Relaxed crystal structures

Pb3GeS4 (Pmn21), relaxed in r2SCAN+rVV10:
{"group": "Pmn2_1", "cell": {"a": 11.66, "b": 5.906, "c": 5.9}, "sites": [["Pb", "2a", 0, 0.2476, 0], ["Pb", "4b", 0.2498, 0.7506, 0.004], ["Ge", "2a", 0, 0.7771, 0.4806], ["S", "2a", 0, 0.1827, 0.5122], ["S", "2a", 0, 0.7624, 0.0729], ["S", "4b", 0.2444, 0.7539, 0.507]]}

PbGeS2 (Pmc21), relaxed in r2SCAN+rVV10:
{"group": "Pmc2_1", "cell": {"a": 3.867, "b": 4.336, "c": 11.037}, "sites": [["Pb", "2a", 0, 0.1394, 0], ["Ge", "2b", 0.5, 0.3871, 0.2347], ["S", "2a", 0, 0.26, 0.7411], ["S", "2b", 0.5, 0.3009, 0.4431]]}

PbGeS2 (R3m), relaxed in r2SCAN+rVV10:
{"group": "R3m", "cell": {"a": 3.974, "c": 20.153}, "sites": [["Pb", "3a", 0, 0, 0], ["Ge", "3a", 0, 0, 0.4991], ["S", "3a", 0, 0, 0.7484], ["S", "3a", 0, 0, 0.2302]]}

Pb3GeO5 (P21), relaxed in r2SCAN+rVV10:
{"group": "P2_1", "cell": {"a": 5.233, "b": 10.427, "c": 5.466, "beta": 93}, "sites": [["Pb", "2a", 0.0077, 0, 0.0227], ["Pb", "2a", 0.0045, 0.7363, 0.4949], ["Pb", "2a", 0.4781, 0.2524, 0.0423], ["Ge", "2a", 0.4855, 0.0061, 0.5474], ["O", "2a", 0.1151, 0.6997, 0.9026], ["O", "2a", 0.184, 0.5388, 0.4164], ["O", "2a", 0.3493, 0.0659, 0.814], ["O", "2a", 0.3332, 0.092, 0.3033], ["O", "2a", 0.4313, 0.8409, 0.5225]]}

Pb4GeTeS4 (R3m), relaxed in r2SCAN+rVV10:
{"group": "R3m", "cell": {"a": 4.194, "c": 52.036}, "sites": [["Pb", "3a", 0, 0, 0], ["Pb", "3a", 0, 0, 0.1995], ["Pb", "3a", 0, 0, 0.3997], ["Pb", "3a", 0, 0, 0.7996], ["Ge", "3a", 0, 0, 0.5928], ["Te", "3a", 0, 0, 0.29], ["S", "3a", 0, 0, 0.0965], ["S", "3a", 0, 0, 0.4964], ["S", "3a", 0, 0, 0.6966], ["S", "3a", 0, 0, 0.8962]]}

Pb3GeS4 (I4/mmm), relaxed in r2SCAN+rVV10:
{"group": "I4/mmm", "cell": {"a": 5.832, "c": 11.63}, "sites": [["Ge", "2a", 0, 0, 0], ["Pb", "2b", 0, 0, 0.5], ["Pb", "4d", 0, 0.5, 0.25], ["S", "4c", 0, 0.5, 0], ["S", "4e", 0, 0, 0.2351]]}
